Relaxed structures from a DFT study of Ru substituting for Al at the coincidence interface of RuAl(110) with N-terminated TiN(111)

They can include metastable forms and reference structures, such as a clean host or a free molecule. Learned potentials proposed many of the starting structures, and made any amorphous part.

A periodic cell (Al77N84Ru79Ti63), relaxed in r2SCAN with the first 68 atoms held:
303
Lattice="-2.9827 8.4365 0 -17.8964 -4.2182 0 0.0428 -0.6317 20.9972" pbc="T T T"
Ti -6.276 -0.769 17.341
Ti -1.321 0.802 17.264
Ti -15.205 1.019 17.34
Ti -4.257 1.421 17.283
Ti -18.213 1.636 17.342
Ti -11.225 5.445 17.327
Ti -3.301 6.458 17.33
Ti -16.229 -4.036 17.393
Ti -11.24 -2.417 17.398
Ti -17.233 -1.185 17.447
Ti -9.238 -0.168 17.371
Ti -12.188 0.432 17.402
Ti -7.21 2.055 17.411
Ti -16.2 3.789 17.416
Ti -5.223 4.242 17.444
Ti -8.235 4.855 17.353
Ti -6.272 7.06 17.384
Ti -14.247 -1.791 17.511
Ti -10.185 2.658 17.452
Ti -13.209 3.204 17.458
Ti -2.273 3.633 17.485
N -17.883 -4.485 18.329
N -19.894 1.172 18.316
N -3.921 3.05 18.325
N -17.866 3.3 18.32
N -6.909 3.782 18.322
N -18.877 -1.853 18.401
N -2.942 0.342 18.428
N -14.887 2.618 18.404
N -9.933 4.431 18.433
N -4.916 5.973 18.383
N -15.898 -2.361 18.492
N -10.828 -0.698 18.526
N -16.986 0.495 18.493
N -5.899 0.877 18.505
N -8.864 1.602 18.53
N -11.845 2.06 18.506
N -12.892 4.904 18.521
N -12.853 -2.908 18.565
N -7.933 -1.406 18.616
N -13.88 -0.031 18.613
N -7.905 6.545 18.618
Ru -12.301 -0.96 19.931
Ru -15.267 -0.964 19.99
Ru -9.402 -0.799 20.03
Ru -6.415 -0.804 19.986
Al -1.974 1.276 20.005
Ru -18.279 -0.886 20.083
Ru -3.489 -0.833 20.1
Al -13.861 1.266 20.127
Ru -9.4 3.31 20.069
Ru -12.399 3.364 20.076
Al -10.833 5.459 20.068
Al -16.813 -3.007 20.161
Al -10.811 -3.02 20.215
Al -19.839 1.221 20.199
Al -16.813 1.253 20.227
Al -10.934 1.277 20.153
Al -7.927 1.266 20.227
Al -4.974 1.277 20.187
Ru -18.278 3.332 20.22
Ru -3.528 3.348 20.229
Ru -15.349 3.351 20.187
Ru -6.46 3.392 20.171
Al -7.901 5.463 20.235
Al -4.966 5.511 20.235
Ru -3.383 7.598 20.181
Al -13.825 -3.034 20.267
Ru -18.414 -2.357 1.165
Ru -15.413 -2.359 1.214
Ru -12.382 -2.335 1.227
Al -16.876 -0.254 1.244
Al -13.91 -0.258 1.249
Ru -15.365 1.835 1.182
Ru -12.413 1.834 1.161
Ru -9.449 1.832 1.21
Ru -18.372 1.864 1.205
Ru -6.461 1.863 1.219
Ru -3.458 1.893 1.179
Al -10.921 3.964 1.21
Ru -12.385 6.112 1.183
Ru -9.462 6.095 1.152
Ru -6.48 6.093 1.245
Ru -3.481 6.08 1.21
Al -10.931 -0.244 1.271
Al -7.916 -0.241 1.279
Al -4.968 -0.231 1.27
Al -2.029 -0.24 1.257
Al -19.903 3.969 1.304
Al -16.864 3.972 1.317
Al -13.865 3.971 1.25
Al -7.979 3.971 1.276
Al -4.992 3.985 1.345
Al -1.936 3.984 1.264
Al -16.921 -2.357 3.319
Al -13.91 -2.358 3.328
Al -10.898 -2.358 3.337
Ru -18.383 -0.245 3.348
Ru -15.41 -0.245 3.339
Al -19.876 1.869 3.336
Al -16.883 1.869 3.325
Al -13.899 1.859 3.326
Al -10.939 1.857 3.335
Al -7.941 1.859 3.343
Al -4.947 1.871 3.337
Al -1.992 1.867 3.325
Ru -12.404 3.974 3.329
Ru -9.449 3.964 3.333
Al -10.912 6.08 3.32
Al -7.972 6.078 3.328
Al -4.965 6.08 3.341
Ru -12.419 -0.255 3.354
Ru -9.426 -0.257 3.368
Ru -6.447 -0.242 3.351
Ru -3.48 -0.239 3.354
Ru -18.387 3.976 3.363
Ru -15.381 3.977 3.354
Ru -6.469 3.968 3.376
Ru -3.459 3.972 3.367
Ru -3.494 8.196 3.353
Ru -18.41 -2.352 5.443
Ru -15.405 -2.356 5.417
Ru -9.415 1.853 5.437
Ru -9.443 6.076 5.442
Ru -6.461 6.082 5.436
Ru -12.387 -2.355 5.452
Ru -9.443 -2.363 5.464
Al -16.906 -0.246 5.472
Al -13.921 -0.244 5.451
Al -10.927 -0.25 5.461
Al -7.914 -0.249 5.468
Al -4.969 -0.247 5.473
Al -2.007 -0.244 5.461
Ru -18.389 1.865 5.45
Ru -15.414 1.872 5.452
Ru -12.432 1.868 5.454
Ru -6.434 1.865 5.464
Ru -3.482 1.87 5.477
Al -19.888 3.977 5.452
Al -16.876 3.978 5.46
Al -13.903 3.975 5.47
Al -10.933 3.961 5.457
Al -7.952 3.971 5.461
Al -4.952 3.976 5.471
Al -1.987 3.977 5.477
Ru -3.475 6.083 5.452
Al -16.923 -2.357 7.474
Al -13.901 -2.356 7.451
Al -16.937 1.846 7.545
Al -10.883 1.835 7.46
Al -19.878 1.871 7.549
Al -13.969 1.862 7.537
Al -7.887 1.879 7.523
Al -10.899 6.065 7.517
Al -7.972 6.073 7.518
Al -4.955 6.082 7.533
Ru -9.409 -0.269 7.568
Ru -6.428 -0.257 7.645
Ru -3.504 -0.278 7.613
Ru -0.521 -0.268 7.567
Ru -18.423 -0.227 7.619
Ru -15.411 -0.243 7.591
Ru -12.424 -0.242 7.574
Al -4.962 1.872 7.588
Al -2.023 1.859 7.553
Ru -18.376 3.968 7.565
Ru -15.388 3.962 7.625
Ru -12.432 3.95 7.621
Ru -9.432 3.967 7.585
Ru -6.435 4.006 7.59
Ru -3.473 4.001 7.64
Ru -10.882 -2.389 7.729
Ru -12.316 1.865 9.548
Al -19.915 4.021 9.524
Ru -18.39 -2.368 9.609
Ru -12.573 -2.388 9.612
Ru -15.459 -2.347 9.564
Al -16.925 -0.27 9.572
Al -10.906 -0.308 9.578
Al -13.92 -0.195 9.603
Al -7.912 -0.238 9.578
Al -2.048 -0.212 9.579
Ru -9.365 1.798 9.612
Al -10.846 3.901 9.625
Al -7.91 3.936 9.569
Al -4.904 3.931 9.643
Al -16.965 3.974 9.621
Ru -9.297 -2.408 9.712
Al -5.002 -0.254 9.726
Ru -3.445 1.838 9.721
Ru -15.48 1.891 9.707
Ru -6.428 1.9 9.723
Al -1.983 3.933 9.675
Ru -18.483 1.944 9.799
Al -13.883 3.939 9.817
Ru -9.423 6.009 9.815
Ru -6.437 6.004 9.766
Ru -3.542 6.163 9.863
N -7.921 -1.337 11.183
N -0.007 -0.317 11.228
N -1.965 5.239 11.184
N -7.908 6.611 11.18
N -2.95 0.301 11.273
N -16.749 0.498 11.302
N -3.995 3.146 11.291
N -17.847 3.346 11.305
N -6.975 3.601 11.267
N -9.936 4.329 11.3
N -5.013 5.904 11.269
N -18.851 -1.624 11.387
N -10.915 -0.753 11.422
N -5.913 0.773 11.365
N -14.861 2.845 11.394
N -12.899 4.866 11.362
N -12.843 -2.969 11.474
N -15.876 -2.304 11.471
N -13.854 -0.176 11.486
N -8.932 1.421 11.475
N -11.92 2.159 11.465
Ti -13.566 1.583 12.307
Ti -2.632 2.002 12.339
Ti -5.653 2.546 12.345
Ti -19.492 2.783 12.292
Ti -14.532 -3.401 12.387
Ti -17.54 -2.799 12.38
Ti -9.57 -1.854 12.402
Ti -10.614 0.974 12.359
Ti -16.507 2.176 12.351
Ti -8.626 3.147 12.382
Ti -3.649 4.774 12.394
Ti -6.599 5.371 12.427
Ti -4.601 7.625 12.397
Ti -12.542 -1.247 12.453
Ti -15.53 -0.641 12.465
Ti -4.616 -0.239 12.467
Ti -18.534 -0.028 12.456
Ti -7.605 0.349 12.452
Ti -11.583 3.785 12.52
Ti -9.558 5.972 12.466
Ti -14.524 4.403 12.563
N -1.313 0.846 13.637
N -18.192 1.665 13.629
N -2.295 3.661 13.647
N -5.276 4.23 13.637
N -3.287 6.457 13.607
N -6.275 7.036 13.641
N -16.219 -4.011 13.665
N -14.208 -1.805 13.741
N -17.199 -1.174 13.691
N -6.275 -0.795 13.687
N -9.248 -0.19 13.719
N -12.221 0.428 13.74
N -15.202 1.05 13.699
N -4.284 1.443 13.655
N -7.259 2.022 13.682
N -10.234 2.627 13.716
N -13.207 3.222 13.746
N -16.201 3.841 13.734
N -8.248 4.834 13.653
N -11.228 5.465 13.693
N -11.216 -2.373 13.751
Ti -17.866 -4.543 14.818
Ti -2.967 0.264 14.841
Ti -15.881 -2.305 14.929
Ti -18.877 -1.709 14.867
Ti -7.905 -1.326 14.908
Ti -10.861 -0.724 14.932
Ti -13.87 -0.132 14.936
Ti -16.871 0.496 14.899
Ti -5.946 0.878 14.889
Ti -19.864 1.121 14.859
Ti -8.912 1.499 14.932
Ti -11.902 2.098 14.938
Ti -14.859 2.695 14.932
Ti -3.941 3.112 14.858
Ti -17.854 3.296 14.861
Ti -6.928 3.709 14.869
Ti -9.894 4.326 14.908
Ti -4.979 5.93 14.866
Ti -7.937 6.532 14.89
Ti -12.894 -2.902 14.981
Ti -12.873 4.944 14.957
N -1.641 -0.851 16.046
N -14.534 -3.432 16.127
N -17.535 -2.849 16.061
N -4.614 -0.258 16.104
N -18.537 -0.058 16.1
N -7.59 0.371 16.146
N -2.631 1.98 16.052
N -16.542 2.165 16.106
N -5.604 2.58 16.081
N -19.529 2.795 16.051
N -8.58 3.185 16.117
N -11.556 3.764 16.141
N -3.619 4.779 16.057
N -6.592 5.396 16.08
N -9.564 6.001 16.112
N -9.566 -1.829 16.157
N -12.555 -1.248 16.19
N -15.547 -0.675 16.165
N -10.563 0.977 16.16
N -13.546 1.545 16.15
N -14.528 4.362 16.158

A periodic cell (Al77N84Ru79Ti63), relaxed in r2SCAN with the first 68 atoms held:
303
Lattice="-2.9827 8.4365 0 -17.8964 -4.2182 0 0.0428 -0.6317 20.9972" pbc="T T T"
Ti -6.276 -0.769 17.341
Ti -1.321 0.802 17.264
Ti -15.205 1.019 17.34
Ti -4.257 1.421 17.283
Ti -18.213 1.636 17.342
Ti -11.225 5.445 17.327
Ti -3.301 6.458 17.33
Ti -16.229 -4.036 17.393
Ti -11.24 -2.417 17.398
Ti -17.233 -1.185 17.447
Ti -9.238 -0.168 17.371
Ti -12.188 0.432 17.402
Ti -7.21 2.055 17.411
Ti -16.2 3.789 17.416
Ti -5.223 4.242 17.444
Ti -8.235 4.855 17.353
Ti -6.272 7.06 17.384
Ti -14.247 -1.791 17.511
Ti -10.185 2.658 17.452
Ti -13.209 3.204 17.458
Ti -2.273 3.633 17.485
N -17.883 -4.485 18.329
N -19.894 1.172 18.316
N -3.921 3.05 18.325
N -17.866 3.3 18.32
N -6.909 3.782 18.322
N -18.877 -1.853 18.401
N -2.942 0.342 18.428
N -14.887 2.618 18.404
N -9.933 4.431 18.433
N -4.916 5.973 18.383
N -15.898 -2.361 18.492
N -10.828 -0.698 18.526
N -16.986 0.495 18.493
N -5.899 0.877 18.505
N -8.864 1.602 18.53
N -11.845 2.06 18.506
N -12.892 4.904 18.521
N -12.853 -2.908 18.565
N -7.933 -1.406 18.616
N -13.88 -0.031 18.613
N -7.905 6.545 18.618
Ru -12.301 -0.96 19.931
Ru -15.267 -0.964 19.99
Ru -9.402 -0.799 20.03
Ru -6.415 -0.804 19.986
Al -1.974 1.276 20.005
Ru -18.279 -0.886 20.083
Ru -3.489 -0.833 20.1
Al -13.861 1.266 20.127
Ru -9.4 3.31 20.069
Ru -12.399 3.364 20.076
Al -10.833 5.459 20.068
Al -16.813 -3.007 20.161
Al -10.811 -3.02 20.215
Al -19.839 1.221 20.199
Al -16.813 1.253 20.227
Al -10.934 1.277 20.153
Al -7.927 1.266 20.227
Al -4.974 1.277 20.187
Ru -18.278 3.332 20.22
Ru -3.528 3.348 20.229
Ru -15.349 3.351 20.187
Ru -6.46 3.392 20.171
Al -7.901 5.463 20.235
Al -4.966 5.511 20.235
Ru -3.383 7.598 20.181
Al -13.825 -3.034 20.267
Ru -18.408 -2.35 1.165
Ru -15.407 -2.353 1.218
Ru -12.379 -2.33 1.228
Al -13.903 -0.254 1.245
Al -16.869 -0.249 1.243
Ru -15.361 1.839 1.181
Ru -12.409 1.839 1.158
Ru -9.444 1.838 1.208
Ru -18.368 1.87 1.204
Ru -6.457 1.867 1.218
Ru -3.453 1.9 1.177
Al -13.861 3.977 1.246
Al -10.916 3.97 1.207
Ru -12.382 6.116 1.184
Ru -9.459 6.101 1.154
Ru -6.476 6.099 1.245
Ru -3.476 6.088 1.209
Al -10.928 -0.24 1.262
Al -7.911 -0.236 1.275
Al -4.963 -0.226 1.268
Al -2.024 -0.234 1.256
Al -19.894 3.976 1.303
Al -16.859 3.977 1.318
Al -7.976 3.977 1.275
Al -4.987 3.992 1.345
Al -1.931 3.99 1.264
Al -16.906 -2.345 3.324
Al -13.89 -2.347 3.341
Al -10.892 -2.349 3.337
Ru -18.37 -0.232 3.347
Ru -15.393 -0.238 3.338
Ru -12.405 -0.238 3.346
Ru -6.44 -0.234 3.346
Ru -3.472 -0.227 3.348
Al -19.864 1.882 3.336
Al -16.875 1.878 3.325
Al -13.893 1.868 3.321
Al -10.925 1.869 3.328
Al -7.931 1.874 3.341
Al -4.942 1.883 3.336
Al -1.982 1.879 3.324
Ru -12.398 3.975 3.32
Ru -9.443 3.982 3.332
Al -10.91 6.09 3.328
Al -7.961 6.089 3.335
Al -4.958 6.091 3.342
Ru -3.479 8.208 3.348
Ru -9.421 -0.239 3.355
Ru -18.373 3.991 3.368
Ru -15.369 3.981 3.353
Ru -6.461 3.979 3.374
Ru -3.448 3.983 3.364
Ru -9.415 -2.351 5.445
Ru -18.391 -2.329 5.438
Ru -15.387 -2.34 5.431
Ru -12.384 -2.345 5.448
Al -1.986 -0.219 5.441
Ru -15.392 1.881 5.446
Ru -12.413 1.876 5.432
Ru -9.407 1.878 5.427
Ru -6.445 6.106 5.449
Ru -3.458 6.105 5.448
Al -16.885 -0.226 5.466
Al -13.897 -0.235 5.461
Al -10.902 -0.233 5.464
Al -7.913 -0.233 5.454
Al -4.959 -0.232 5.458
Ru -18.368 1.89 5.455
Ru -6.427 1.87 5.471
Ru -3.473 1.885 5.471
Al -19.872 3.998 5.457
Al -16.856 3.994 5.476
Al -13.886 3.981 5.473
Al -10.926 3.978 5.459
Al -7.934 3.987 5.455
Al -4.944 3.994 5.461
Al -1.974 3.999 5.468
Ru -9.429 6.097 5.456
Al -16.908 -2.326 7.477
Al -13.866 -2.329 7.504
Al -10.855 -2.342 7.546
Al -19.867 1.914 7.548
Al -13.938 1.871 7.53
Al -10.875 1.856 7.461
Al -7.885 1.877 7.525
Al -2.007 1.893 7.526
Al -10.906 6.072 7.525
Al -7.954 6.072 7.519
Al -4.936 6.108 7.514
Ru -18.403 -0.183 7.599
Ru -15.399 -0.224 7.593
Ru -12.386 -0.228 7.59
Ru -9.359 -0.246 7.566
Ru -3.52 -0.248 7.617
Ru -0.519 -0.232 7.563
Al -16.899 1.902 7.55
Al -4.95 1.903 7.578
Ru -18.363 4.008 7.583
Ru -15.36 3.998 7.636
Ru -12.414 3.955 7.618
Ru -9.41 3.974 7.579
Ru -6.414 4.017 7.595
Ru -3.458 4.032 7.629
Ru -6.376 -0.244 7.665
Al -19.921 4.064 9.531
Ru -12.435 -2.364 9.627
Ru -18.406 -2.304 9.597
Ru -15.464 -2.317 9.579
Al -10.848 -0.29 9.562
Al -16.921 -0.223 9.568
Al -13.891 -0.218 9.594
Al -7.878 -0.239 9.61
Al -2.035 -0.176 9.569
Ru -9.348 1.818 9.625
Ru -12.305 1.866 9.568
Al -10.861 3.92 9.602
Al -7.896 3.944 9.568
Al -16.915 4.027 9.646
Al -4.877 3.959 9.648
Al -1.967 4.004 9.64
Ru -9.337 -2.38 9.7
Ru -15.443 1.901 9.703
Ru -6.396 1.922 9.715
Ru -3.427 1.881 9.679
Ru -6.451 6.046 9.724
Ru -18.47 1.99 9.786
Al -13.851 3.953 9.784
Ru -9.372 5.999 9.812
Ru -4.913 -0.264 9.87
Ru -3.544 6.205 9.866
N -7.915 6.58 11.114
N -7.971 -1.32 11.222
N -0.011 -0.346 11.237
N -2.983 0.295 11.24
N -1.95 5.238 11.183
N -16.76 0.478 11.327
N -3.981 3.137 11.286
N -17.838 3.348 11.306
N -6.989 3.563 11.264
N -9.941 4.345 11.268
N -5.027 5.857 11.256
N -18.842 -1.649 11.406
N -10.947 -0.766 11.41
N -5.969 0.781 11.371
N -14.866 2.837 11.399
N -12.906 4.866 11.363
N -12.88 -2.971 11.465
N -15.871 -2.322 11.479
N -13.852 -0.186 11.478
N -8.941 1.418 11.485
N -11.929 2.154 11.473
Ti -13.58 1.57 12.313
Ti -2.623 2 12.336
Ti -19.489 2.766 12.286
Ti -14.527 -3.422 12.412
Ti -17.532 -2.815 12.373
Ti -9.579 -1.853 12.406
Ti -10.631 0.965 12.353
Ti -16.509 2.167 12.353
Ti -5.654 2.547 12.354
Ti -8.64 3.147 12.381
Ti -3.653 4.76 12.383
Ti -6.581 5.353 12.434
Ti -4.604 7.607 12.387
Ti -12.548 -1.255 12.47
Ti -15.525 -0.655 12.457
Ti -4.612 -0.207 12.511
Ti -18.519 -0.041 12.457
Ti -7.638 0.35 12.489
Ti -11.606 3.778 12.513
Ti -14.53 4.4 12.533
Ti -9.61 5.965 12.487
N -1.319 0.83 13.632
N -18.195 1.656 13.632
N -2.296 3.65 13.645
N -5.285 4.227 13.636
N -8.255 4.835 13.645
N -3.289 6.446 13.604
N -6.284 7.032 13.635
N -16.225 -4.022 13.671
N -14.212 -1.809 13.748
N -17.199 -1.187 13.694
N -6.277 -0.797 13.69
N -9.264 -0.19 13.726
N -12.228 0.427 13.742
N -15.203 1.043 13.7
N -4.291 1.437 13.655
N -7.267 2.023 13.689
N -10.245 2.628 13.713
N -13.216 3.227 13.742
N -16.205 3.835 13.737
N -11.239 5.463 13.694
N -11.229 -2.379 13.752
Ti -17.87 -4.544 14.809
Ti -2.971 0.262 14.841
Ti -15.885 -2.308 14.935
Ti -18.881 -1.717 14.866
Ti -7.91 -1.324 14.915
Ti -10.868 -0.724 14.93
Ti -13.877 -0.133 14.94
Ti -16.872 0.491 14.9
Ti -5.962 0.872 14.899
Ti -19.868 1.112 14.859
Ti -8.925 1.501 14.936
Ti -11.905 2.097 14.938
Ti -14.862 2.7 14.928
Ti -3.947 3.101 14.858
Ti -17.859 3.288 14.867
Ti -6.939 3.706 14.867
Ti -9.894 4.327 14.902
Ti -12.871 4.946 14.95
Ti -4.987 5.929 14.861
Ti -7.941 6.527 14.884
Ti -12.898 -2.907 14.983
N -1.644 -0.855 16.044
N -19.532 2.789 16.05
N -14.536 -3.436 16.13
N -17.538 -2.854 16.062
N -4.618 -0.261 16.104
N -18.54 -0.062 16.099
N -2.633 1.976 16.053
N -16.541 2.162 16.106
N -5.609 2.579 16.082
N -8.586 3.185 16.119
N -11.56 3.763 16.14
N -3.625 4.776 16.051
N -6.596 5.395 16.079
N -9.568 5.999 16.111
N -9.57 -1.83 16.157
N -12.557 -1.25 16.191
N -15.548 -0.677 16.168
N -7.597 0.371 16.152
N -10.57 0.975 16.162
N -13.549 1.546 16.15
N -14.527 4.362 16.156

A periodic cell (Al77N84Ru79Ti63), relaxed in r2SCAN with the first 68 atoms held:
303
Lattice="-2.9827 8.4365 0 -17.8964 -4.2182 0 0.0428 -0.6317 20.9972" pbc="T T T"
Ti -6.276 -0.769 17.341
Ti -1.321 0.802 17.264
Ti -15.205 1.019 17.34
Ti -4.257 1.421 17.283
Ti -18.213 1.636 17.342
Ti -11.225 5.445 17.327
Ti -3.301 6.458 17.33
Ti -16.229 -4.036 17.393
Ti -11.24 -2.417 17.398
Ti -17.233 -1.185 17.447
Ti -9.238 -0.168 17.371
Ti -12.188 0.432 17.402
Ti -7.21 2.055 17.411
Ti -16.2 3.789 17.416
Ti -5.223 4.242 17.444
Ti -8.235 4.855 17.353
Ti -6.272 7.06 17.384
Ti -14.247 -1.791 17.511
Ti -10.185 2.658 17.452
Ti -13.209 3.204 17.458
Ti -2.273 3.633 17.485
N -17.883 -4.485 18.329
N -19.894 1.172 18.316
N -3.921 3.05 18.325
N -17.866 3.3 18.32
N -6.909 3.782 18.322
N -18.877 -1.853 18.401
N -2.942 0.342 18.428
N -14.887 2.618 18.404
N -9.933 4.431 18.433
N -4.916 5.973 18.383
N -15.898 -2.361 18.492
N -10.828 -0.698 18.526
N -16.986 0.495 18.493
N -5.899 0.877 18.505
N -8.864 1.602 18.53
N -11.845 2.06 18.506
N -12.892 4.904 18.521
N -12.853 -2.908 18.565
N -7.933 -1.406 18.616
N -13.88 -0.031 18.613
N -7.905 6.545 18.618
Ru -12.301 -0.96 19.931
Ru -15.267 -0.964 19.99
Ru -9.402 -0.799 20.03
Ru -6.415 -0.804 19.986
Al -1.974 1.276 20.005
Ru -18.279 -0.886 20.083
Ru -3.489 -0.833 20.1
Al -13.861 1.266 20.127
Ru -9.4 3.31 20.069
Ru -12.399 3.364 20.076
Al -10.833 5.459 20.068
Al -16.813 -3.007 20.161
Al -10.811 -3.02 20.215
Al -19.839 1.221 20.199
Al -16.813 1.253 20.227
Al -10.934 1.277 20.153
Al -7.927 1.266 20.227
Al -4.974 1.277 20.187
Ru -18.278 3.332 20.22
Ru -3.528 3.348 20.229
Ru -15.349 3.351 20.187
Ru -6.46 3.392 20.171
Al -7.901 5.463 20.235
Al -4.966 5.511 20.235
Ru -3.383 7.598 20.181
Al -13.825 -3.034 20.267
Ru -18.411 -2.337 1.165
Ru -15.411 -2.34 1.216
Ru -12.381 -2.317 1.225
Al -16.873 -0.236 1.248
Al -13.907 -0.242 1.244
Ru -18.371 1.883 1.206
Ru -15.364 1.853 1.18
Ru -12.412 1.853 1.158
Ru -9.447 1.852 1.207
Ru -6.458 1.882 1.218
Ru -3.455 1.912 1.18
Al -13.865 3.99 1.245
Al -10.917 3.984 1.203
Ru -12.383 6.131 1.181
Ru -9.459 6.114 1.153
Ru -6.477 6.112 1.246
Ru -3.478 6.099 1.21
Al -10.93 -0.226 1.262
Al -7.911 -0.222 1.274
Al -4.963 -0.212 1.27
Al -2.026 -0.221 1.256
Al -19.901 3.99 1.306
Al -16.864 3.991 1.317
Al -7.976 3.989 1.273
Al -4.988 4.005 1.346
Al -1.933 4.003 1.267
Al -16.913 -2.314 3.324
Al -13.896 -2.317 3.335
Al -10.895 -2.321 3.331
Ru -15.4 -0.207 3.339
Ru -12.41 -0.21 3.342
Ru -6.443 -0.207 3.35
Al -19.872 1.913 3.34
Al -16.883 1.906 3.329
Al -13.901 1.897 3.323
Al -10.927 1.894 3.323
Al -7.932 1.897 3.341
Al -4.945 1.908 3.337
Al -1.988 1.907 3.324
Ru -15.376 4.01 3.348
Ru -12.4 4.004 3.311
Ru -9.442 4.005 3.328
Al -10.912 6.115 3.322
Al -7.965 6.116 3.33
Al -4.96 6.118 3.342
Ru -18.38 -0.2 3.354
Ru -9.421 -0.212 3.354
Ru -3.475 -0.201 3.356
Ru -0.506 -0.198 3.354
Ru -18.38 4.021 3.367
Ru -6.465 4.006 3.374
Ru -3.454 4.013 3.37
Ru -18.407 -2.286 5.439
Ru -15.391 -2.296 5.431
Ru -12.39 -2.308 5.439
Ru -9.416 -2.305 5.436
Ru -12.413 1.92 5.422
Ru -9.411 1.92 5.425
Ru -9.433 6.133 5.446
Ru -6.454 6.139 5.44
Al -16.895 -0.178 5.469
Al -13.907 -0.184 5.453
Al -10.913 -0.188 5.45
Al -7.908 -0.187 5.463
Al -4.965 -0.19 5.471
Al -1.998 -0.182 5.465
Ru -18.383 1.942 5.461
Ru -15.406 1.931 5.45
Ru -6.43 1.92 5.47
Ru -3.481 1.928 5.474
Al -19.883 4.046 5.452
Al -16.869 4.039 5.472
Al -13.89 4.026 5.454
Al -10.928 4.022 5.451
Al -7.942 4.027 5.458
Al -4.95 4.036 5.47
Al -1.981 4.045 5.483
Ru -3.47 6.147 5.457
Al -16.909 -2.268 7.441
Al -13.863 -2.264 7.483
Al -10.866 -2.288 7.519
Ru -9.39 -0.188 7.548
Al -13.919 1.934 7.497
Al -10.884 1.929 7.46
Al -7.899 1.932 7.529
Al -2.026 1.936 7.54
Al -19.883 1.964 7.546
Al -10.921 6.135 7.531
Al -7.963 6.139 7.522
Al -4.944 6.157 7.536
Ru -15.403 -0.154 7.608
Ru -12.389 -0.171 7.581
Ru -6.42 -0.199 7.646
Ru -3.494 -0.215 7.608
Ru -0.5 -0.176 7.572
Ru -18.411 -0.135 7.617
Al -4.961 1.933 7.594
Al -16.925 1.952 7.557
Ru -12.43 4.026 7.595
Ru -9.417 4.043 7.579
Ru -18.333 4.073 7.618
Ru -6.43 4.066 7.593
Ru -3.479 4.074 7.642
Ru -15.406 4.05 7.661
Ru -15.501 -2.251 9.524
Al -10.842 -0.158 9.54
Ru -12.393 -2.259 9.579
Ru -18.384 -2.23 9.578
Al -13.893 -0.152 9.601
Al -7.931 -0.183 9.576
Al -16.912 -0.09 9.604
Al -2.027 -0.118 9.564
Ru -12.317 1.929 9.567
Ru -9.364 1.897 9.635
Ru -15.355 2.021 9.641
Al -10.879 4 9.583
Al -7.894 4.014 9.577
Al -2 4.032 9.638
Al -19.926 4.117 9.561
Ru -9.381 -2.298 9.726
Al -5.007 -0.187 9.722
Ru -3.435 1.904 9.713
Ru -6.43 1.962 9.729
Al -4.91 4.004 9.661
Ru -18.492 2.079 9.773
Al -13.827 4.034 9.757
Ru -9.429 6.064 9.806
Ru -6.44 6.095 9.761
Ru -16.933 4.223 9.865
Ru -3.54 6.261 9.884
N -7.932 -1.325 11.17
N -19.815 1.018 11.169
N -7.921 6.595 11.201
N -10.94 -0.811 11.343
N -2.956 0.306 11.261
N -5.91 0.774 11.348
N -3.989 3.151 11.293
N -6.986 3.595 11.277
N -9.946 4.319 11.275
N -5.017 5.863 11.263
N -2.976 8.072 11.264
N -12.9 -3.039 11.391
N -18.85 -1.679 11.406
N -16.795 0.414 11.417
N -14.84 2.76 11.425
N -17.83 3.267 11.354
N -12.91 4.85 11.354
N -15.853 -2.364 11.479
N -13.856 -0.206 11.48
N -8.928 1.402 11.469
N -11.922 2.119 11.48
Ti -10.62 0.935 12.342
Ti -13.557 1.531 12.344
Ti -5.655 2.539 12.341
Ti -17.528 -2.828 12.358
Ti -9.577 -1.876 12.422
Ti -12.553 -1.311 12.436
Ti -15.516 -0.691 12.44
Ti -2.626 1.99 12.35
Ti -16.492 2.118 12.377
Ti -19.518 2.737 12.351
Ti -8.638 3.139 12.383
Ti -3.65 4.751 12.398
Ti -6.61 5.362 12.415
Ti -4.603 7.608 12.373
Ti -14.558 -3.46 12.499
Ti -4.618 -0.248 12.466
Ti -18.505 -0.07 12.475
Ti -7.608 0.337 12.453
Ti -11.589 3.765 12.487
Ti -14.53 4.353 12.542
Ti -9.565 5.968 12.454
N -1.318 0.821 13.642
N -5.28 4.222 13.636
N -8.253 4.825 13.648
N -3.288 6.439 13.611
N -6.277 7.028 13.635
N -16.215 -4.031 13.684
N -11.227 -2.398 13.729
N -14.204 -1.825 13.749
N -17.197 -1.213 13.706
N -6.279 -0.804 13.683
N -9.256 -0.205 13.707
N -12.217 0.391 13.727
N -15.193 1.009 13.72
N -4.291 1.435 13.656
N -18.191 1.631 13.659
N -7.262 2.014 13.68
N -10.24 2.611 13.708
N -13.204 3.208 13.743
N -2.299 3.645 13.655
N -16.198 3.81 13.736
N -11.231 5.449 13.683
Ti -17.86 -4.555 14.818
Ti -2.977 0.25 14.842
Ti -15.891 -2.33 14.937
Ti -18.891 -1.729 14.878
Ti -7.907 -1.333 14.905
Ti -10.87 -0.737 14.918
Ti -13.868 -0.158 14.94
Ti -16.866 0.475 14.904
Ti -5.953 0.87 14.887
Ti -19.864 1.093 14.874
Ti -8.918 1.481 14.926
Ti -11.893 2.088 14.932
Ti -14.866 2.693 14.931
Ti -3.946 3.096 14.863
Ti -17.843 3.266 14.889
Ti -6.929 3.702 14.868
Ti -9.901 4.32 14.902
Ti -12.874 4.928 14.944
Ti -4.976 5.925 14.859
Ti -7.942 6.521 14.888
Ti -12.878 -2.923 14.982
N -1.645 -0.857 16.046
N -14.53 -3.446 16.132
N -17.537 -2.859 16.067
N -4.617 -0.264 16.103
N -18.537 -0.073 16.107
N -7.593 0.364 16.145
N -13.545 1.534 16.146
N -2.633 1.969 16.055
N -16.533 2.147 16.114
N -5.611 2.574 16.082
N -19.53 2.783 16.056
N -8.584 3.18 16.112
N -11.557 3.755 16.138
N -3.622 4.77 16.06
N -6.594 5.391 16.077
N -9.568 5.993 16.11
N -9.567 -1.836 16.151
N -12.552 -1.258 16.192
N -15.541 -0.687 16.17
N -10.566 0.968 16.156
N -14.522 4.352 16.16
